Relaxed structures: Fm-3m HoS(100) on I-42d CuAlTe2(103)

9 cells of HoS(100) on 2 of CuAlTe2(103), with [011] along [3-1-1]; the film is strained by +1.4% and −4.1% in the plane and +0.5% along its normal. The learned potential PET-MAD placed the film on the substrate, for up to three pairs of terminations. DFT then relaxed up to 6 Å on each side of the interface, with the rest of the substrate held and the rest of the film rigid, and the same atoms of each slab alone.

The interface (24 Al, 24 Cu, 45 Ho, 45 S and 48 Te atoms), relaxed in r2SCAN+rVV10:
186
Lattice="3.0086 10.8273 0 -12.0345 0 0 0 0 46.08" pbc="T T F"
Te -4.621 9.537 6.601
Te 1.397 9.537 6.601
Te -4.573 5.44 7.192
Te 1.445 5.44 7.192
Cu -9.512 7.644 7.865
Cu -3.494 7.644 7.865
Te -10.559 1.235 8.105
Te -4.541 1.235 8.105
Cu -9.14 10.008 8.644
Cu -3.123 10.008 8.644
Al -9.706 3.642 8.699
Al -3.689 3.642 8.699
Al -5.974 9.999 8.705
Al 0.044 9.999 8.705
Te -7.398 7.777 9.279
Te -1.38 7.777 9.279
Cu -5.662 5.501 9.484
Cu 0.356 5.501 9.484
Te -7.477 3.654 10.07
Te -1.46 3.654 10.07
Cu -5.905 1.483 10.295
Cu 0.112 1.483 10.295
Te -4.515 10.383 10.936
Te 1.502 10.383 10.936
Al -9 8.252 11.289
Al -2.982 8.252 11.289
Te -4.567 6.178 11.722
Te 1.451 6.178 11.722
Al -9.026 4.098 12.138
Al -3.009 4.098 12.138
Te -10.53 1.974 12.524
Te -4.513 1.974 12.524
Cu -6.017 10.766 12.969
Cu 0 10.766 12.969
Te -7.468 8.686 13.384
Te -1.451 8.686 13.384
Cu -6.017 6.606 13.8
Cu 0 6.606 13.8
Te -7.522 4.571 14.244
Te -1.504 4.571 14.244
Al -6.017 2.446 14.63
Al 0 2.446 14.63
Te -7.575 0.367 15.046
Te -1.558 0.367 15.046
Al -9.026 9.114 15.461
Al -3.009 9.114 15.461
Te -4.513 6.99 15.847
Te 1.504 6.99 15.847
Cu -9.026 4.955 16.292
Cu -3.009 4.955 16.292
Te -10.477 2.875 16.708
Te -4.459 2.875 16.708
Cu -9.026 0.795 17.123
Cu -3.009 0.795 17.123
Te -7.522 9.587 17.568
Te -1.504 9.587 17.568
Al -6.017 7.463 17.954
Al 0 7.463 17.954
Te -7.575 5.383 18.369
Te -1.558 5.383 18.369
Al -6.017 3.303 18.785
Al 0 3.303 18.785
Te -7.522 1.179 19.171
Te -1.504 1.179 19.171
Cu -9.026 9.971 19.616
Cu -3.009 9.971 19.616
Te -4.459 7.891 20.031
Te 1.558 7.891 20.031
Cu -3.073 5.788 20.388
Cu -8.98 5.85 20.47
Te -10.456 3.772 20.832
Te -4.555 3.78 20.931
Al -9.044 1.607 21.264
Al -3.022 1.663 21.27
Te -7.531 10.303 21.662
Te -1.571 10.391 21.66
Al -0.004 8.332 22.131
Al -5.916 8.243 22.229
Te -1.467 6.17 22.344
Te -7.573 6.252 22.588
Cu 0.027 4.159 22.788
Cu -6.084 4.202 22.987
Te -7.539 2.109 23.344
Te -1.398 2.102 23.28
Cu -3.211 10.727 23.618
Cu 2.935 10.794 23.672
Te -4.304 8.518 24.393
Te 1.419 8.817 24.365
Al -2.398 6.502 24.758
Te 1.354 4.917 24.935
Al -8.708 6.92 24.943
Te -4.469 4.614 25.006
Al -9.25 2.474 25.356
Te -7.201 10.765 25.405
Te -4.683 0.546 25.524
Al -2.73 2.451 25.543
Ho -4.025 7.071 27.237
Ho 0.454 9.74 27.203
Ho -0.407 5.912 27.312
Ho -8.781 4.713 27.481
Ho -7.785 8.416 27.656
Ho -4.894 3.418 27.792
Ho -9.759 1.163 28.076
S 1.855 7.199 28.132
S -7.321 2.377 28.246
S -6.376 5.946 28.155
S -1.697 8.32 28.156
S -5.33 9.441 28.222
Ho -2.997 10.783 28.216
Ho -1.401 2.376 28.312
S 0.945 3.617 28.269
S -2.686 4.881 28.305
S 2.79 10.708 28.271
S -3.643 1.072 28.503
S -7.737 8.354 30.826
S -9.735 1.127 30.895
S -5.041 3.551 30.863
S -8.716 4.754 30.858
S -0.364 5.949 30.926
Ho -6.389 5.964 30.926
S -4.049 7.151 30.93
Ho 1.96 7.156 30.916
Ho -7.382 2.323 30.972
S -1.368 2.353 31.003
Ho 0.981 3.538 30.992
Ho -2.691 4.75 31.001
Ho -1.717 8.35 30.958
Ho -5.39 9.545 30.97
S 0.621 9.544 30.955
S -3.049 10.749 30.954
Ho 2.946 10.774 30.97
Ho -3.706 1.133 31.081
Ho -9.733 1.137 33.704
S -3.715 1.137 33.704
S -7.393 2.34 33.704
Ho -1.375 2.34 33.704
Ho -5.053 3.543 33.704
S 0.965 3.543 33.704
Ho -8.73 4.746 33.704
S -2.713 4.746 33.704
S -6.39 5.949 33.704
Ho -0.373 5.949 33.704
Ho -4.05 7.152 33.704
S 1.968 7.152 33.704
Ho -7.727 8.355 33.704
S -1.71 8.355 33.704
S -5.387 9.558 33.704
Ho 0.63 9.558 33.704
Ho -3.047 10.761 33.704
S 2.97 10.761 33.704
S -9.734 1.137 36.42
S -1.377 2.34 36.42
S -5.054 3.543 36.42
S -8.732 4.746 36.42
S -0.374 5.949 36.42
S -4.051 7.152 36.42
S -7.729 8.355 36.42
S 0.629 9.558 36.42
S -3.049 10.761 36.42
Ho -3.717 1.137 36.511
Ho -7.394 2.34 36.511
Ho 0.963 3.542 36.511
Ho -2.714 4.745 36.511
Ho -6.391 5.949 36.511
Ho 1.966 7.152 36.511
Ho -1.711 8.355 36.511
Ho -5.388 9.558 36.511
Ho 2.969 10.761 36.511
Ho -9.734 1.138 39.061
Ho -1.377 2.341 39.061
Ho -5.054 3.544 39.061
Ho -8.731 4.747 39.061
Ho -0.374 5.95 39.061
Ho -4.051 7.153 39.061
Ho -7.728 8.356 39.061
Ho 0.629 9.559 39.061
Ho -3.048 10.762 39.061
S -3.717 1.138 39.407
S -7.394 2.341 39.407
S 0.963 3.544 39.407
S -2.714 4.747 39.407
S -6.391 5.95 39.407
S 1.966 7.153 39.407
S -1.711 8.356 39.407
S -5.388 9.559 39.407
S 2.969 10.762 39.407

The strained slab of Fm-3m HoS(100) alone (45 Ho and 45 S atoms), relaxed in r2SCAN+rVV10:
90
Lattice="3.0086 10.8273 0 -12.0345 0 0 0 0 25.6" pbc="T T F"
S -3.702 1.137 7.119
S -7.379 2.34 7.119
S 0.978 3.543 7.119
S -2.699 4.746 7.119
S -6.376 5.949 7.119
S 1.981 7.152 7.119
S -1.696 8.355 7.119
S -5.373 9.558 7.119
S 2.984 10.761 7.119
Ho -9.719 1.137 7.522
Ho -1.362 2.34 7.522
Ho -5.039 3.543 7.522
Ho -8.716 4.746 7.522
Ho -0.359 5.949 7.522
Ho -4.036 7.152 7.522
Ho -7.713 8.355 7.522
Ho 0.644 9.558 7.522
Ho -3.033 10.761 7.522
Ho -3.702 1.137 9.96
Ho -7.379 2.34 9.96
Ho 0.978 3.543 9.96
Ho -2.699 4.746 9.96
Ho -6.376 5.949 9.96
Ho 1.981 7.152 9.96
Ho -1.696 8.355 9.96
Ho -5.374 9.558 9.96
Ho 2.984 10.761 9.96
S -9.719 1.137 10.137
S -1.362 2.34 10.137
S -5.039 3.543 10.137
S -8.716 4.746 10.137
S -0.359 5.949 10.137
S -4.036 7.152 10.137
S -7.713 8.355 10.137
S 0.644 9.558 10.137
S -3.033 10.761 10.137
Ho -9.719 1.137 12.803
S -3.702 1.137 12.803
S -7.379 2.34 12.803
Ho -1.362 2.34 12.803
Ho -5.039 3.543 12.803
S 0.978 3.543 12.803
Ho -8.716 4.746 12.803
S -2.699 4.746 12.803
S -6.376 5.949 12.803
Ho -0.359 5.949 12.803
Ho -4.036 7.152 12.803
S 1.981 7.152 12.803
Ho -7.714 8.355 12.803
S -1.696 8.355 12.803
S -5.373 9.558 12.803
Ho 0.644 9.558 12.803
Ho -3.033 10.761 12.803
S 2.984 10.761 12.803
S -9.721 1.137 15.519
S -1.364 2.34 15.519
S -5.041 3.543 15.519
S -8.718 4.746 15.519
S -0.361 5.949 15.519
S -4.038 7.152 15.519
S -7.715 8.355 15.519
S 0.642 9.558 15.519
S -3.035 10.761 15.519
Ho -3.703 1.136 15.609
Ho -7.381 2.339 15.609
Ho 0.977 3.542 15.609
Ho -2.701 4.745 15.609
Ho -6.378 5.949 15.609
Ho 1.979 7.152 15.609
Ho -1.698 8.354 15.609
Ho -5.375 9.558 15.609
Ho 2.982 10.761 15.609
Ho -9.721 1.137 18.159
Ho -1.363 2.341 18.159
Ho -5.041 3.544 18.159
Ho -8.718 4.747 18.159
Ho -0.36 5.95 18.159
Ho -4.038 7.153 18.159
Ho -7.715 8.356 18.159
Ho 0.642 9.559 18.159
Ho -3.035 10.762 18.159
S -3.704 1.138 18.505
S -7.381 2.341 18.505
S 0.977 3.544 18.505
S -2.701 4.747 18.505
S -6.378 5.95 18.505
S 1.979 7.153 18.505
S -1.698 8.356 18.505
S -5.375 9.559 18.505
S 2.982 10.762 18.505

The interface (24 Al, 24 Cu, 45 Ho, 45 S and 48 Te atoms), relaxed in r2SCAN+rVV10:
186
Lattice="3.0086 10.8273 0 -12.0345 0 0 0 0 46.08" pbc="T T F"
Te -10.656 0.343 6.544
Te -4.639 0.343 6.544
Te -7.594 6.945 7.437
Te -1.577 6.945 7.437
Al -6.598 9.341 7.794
Al -0.58 9.341 7.794
Te -7.53 2.772 8.414
Te -1.512 2.772 8.414
Al -6.438 5.061 8.745
Al -0.421 5.061 8.745
Cu -11.83 0.694 8.766
Cu -5.813 0.694 8.766
Te -4.473 9.521 9.317
Te 1.544 9.521 9.317
Cu -8.91 7.452 9.62
Cu -2.893 7.452 9.62
Te -10.406 5.407 10.253
Te -4.388 5.407 10.253
Al -8.995 3.161 10.539
Al -2.978 3.161 10.539
Te -10.595 1.139 10.991
Te -4.578 1.139 10.991
Al -5.989 9.921 11.415
Al 0.028 9.921 11.415
Te -7.517 7.807 11.782
Te -1.5 7.807 11.782
Cu -6.017 5.75 12.235
Cu 0 5.75 12.235
Te -7.468 3.67 12.65
Te -1.451 3.67 12.65
Cu -6.017 1.59 13.065
Cu 0 1.59 13.065
Te -4.513 10.382 13.51
Te 1.504 10.382 13.51
Al -9.026 8.258 13.896
Al -3.009 8.258 13.896
Te -4.567 6.178 14.312
Te 1.451 6.178 14.312
Al -9.026 4.098 14.727
Al -3.009 4.098 14.727
Te -10.53 1.974 15.113
Te -4.513 1.974 15.113
Cu -6.017 10.766 15.558
Cu 0 10.766 15.558
Te -7.468 8.686 15.973
Te -1.451 8.686 15.973
Cu -6.017 6.606 16.389
Cu 0 6.606 16.389
Te -7.522 4.571 16.834
Te -1.504 4.571 16.834
Al -6.017 2.446 17.22
Al 0 2.446 17.22
Te -7.575 0.367 17.635
Te -1.558 0.367 17.635
Al -9.026 9.114 18.051
Al -3.009 9.114 18.051
Te -4.513 6.99 18.437
Te 1.504 6.99 18.437
Cu -9.026 4.955 18.882
Cu -3.009 4.955 18.882
Te -10.477 2.875 19.297
Te -4.459 2.875 19.297
Cu -9.026 0.795 19.712
Cu -3.009 0.795 19.712
Te -7.522 9.587 20.157
Te -1.504 9.587 20.157
Al -6.017 7.463 20.543
Al 0 7.463 20.543
Te -7.564 5.363 20.951
Te -1.552 5.388 20.971
Al -6.013 3.302 21.365
Al 0.035 3.34 21.412
Te -7.495 1.148 21.699
Te -1.433 1.151 21.674
Cu -3.042 9.89 22.252
Cu -8.952 9.983 22.367
Te 1.678 7.831 22.552
Te -4.503 7.85 22.65
Cu -8.862 5.807 23.103
Cu -2.964 5.843 23.065
Te -4.493 3.804 23.462
Al -3.17 1.507 23.596
Te -10.505 3.859 23.589
Al -9.01 1.703 23.78
Te -1.302 10.025 24.195
Te -7.46 10.475 24.479
Al 0.543 8.033 24.912
Al -5.594 8.54 25.027
Cu -0.506 4.019 25.163
Cu -6.344 4.312 25.246
Te -1.669 6.27 25.241
Te -7.514 6.572 25.229
Cu -3.622 9.997 25.219
Te -7.092 1.825 25.501
Cu 2.224 9.836 25.463
Te -1.677 1.794 25.633
Ho -1.319 8.902 27.25
Ho -9.625 7.793 27.469
Ho -11.763 0.481 27.7
Ho -4.946 10.201 27.668
Ho -5.982 6.583 28.027
S -4.613 4.165 28.083
Ho -2.229 5.402 28.187
S -7.336 8.999 28.238
S -5.547 0.43 28.286
S -9.423 1.716 28.277
Ho -3.252 1.769 28.323
Ho -6.985 2.913 28.289
S -8.319 5.359 28.329
S 0.124 6.644 28.31
S -3.574 7.821 28.274
S 0.935 10.081 28.333
S -0.896 2.977 28.437
Ho -10.631 4.176 28.433
S -11.656 0.541 30.91
Ho -4.621 4.152 30.937
S -5.949 6.566 30.897
S -4.96 10.181 30.91
Ho -5.611 0.548 31.002
Ho -9.327 1.778 31.008
S -3.284 1.756 31.018
S -6.958 2.943 30.997
Ho -8.285 5.341 31.028
S -2.285 5.379 30.96
Ho 0.08 6.547 31.019
S -9.621 7.767 30.964
Ho -3.616 7.771 30.995
Ho -7.287 8.965 30.985
S -1.278 8.964 31.011
Ho 1.043 10.175 31.025
Ho -0.946 2.981 31.072
S -10.634 4.166 31.053
Ho -11.64 0.547 33.741
S -5.622 0.547 33.741
S -9.3 1.75 33.741
Ho -3.282 1.75 33.741
Ho -6.96 2.954 33.741
S -0.942 2.954 33.741
Ho -10.637 4.157 33.741
S -4.62 4.157 33.741
S -8.297 5.36 33.741
Ho -2.279 5.36 33.741
Ho -5.957 6.563 33.741
S 0.061 6.563 33.741
Ho -9.634 7.766 33.741
S -3.617 7.766 33.741
S -7.294 8.969 33.741
Ho -1.277 8.969 33.741
Ho -4.954 10.172 33.741
S 1.063 10.172 33.741
S -11.641 0.548 36.457
Ho -5.624 0.547 36.547
Ho -9.301 1.75 36.547
S -3.284 1.751 36.457
S -6.961 2.954 36.457
Ho -0.944 2.953 36.547
S -10.638 4.157 36.457
Ho -4.621 4.156 36.547
Ho -8.298 5.359 36.547
S -2.281 5.36 36.457
S -5.958 6.563 36.457
Ho 0.059 6.562 36.547
S -9.636 7.766 36.457
Ho -3.618 7.766 36.547
Ho -7.295 8.969 36.547
S -1.278 8.969 36.457
S -4.955 10.172 36.457
Ho 1.062 10.172 36.547
Ho -11.641 0.548 39.098
Ho -3.284 1.752 39.098
Ho -6.961 2.954 39.098
Ho -10.638 4.158 39.098
Ho -2.281 5.361 39.098
Ho -5.958 6.564 39.098
Ho -9.635 7.767 39.098
Ho -1.278 8.97 39.098
Ho -4.955 10.173 39.098
S -5.624 0.549 39.444
S -9.301 1.752 39.444
S -0.944 2.955 39.444
S -4.621 4.158 39.444
S -8.298 5.361 39.444
S 0.059 6.564 39.444
S -3.618 7.767 39.444
S -7.295 8.97 39.444
S 1.062 10.173 39.444
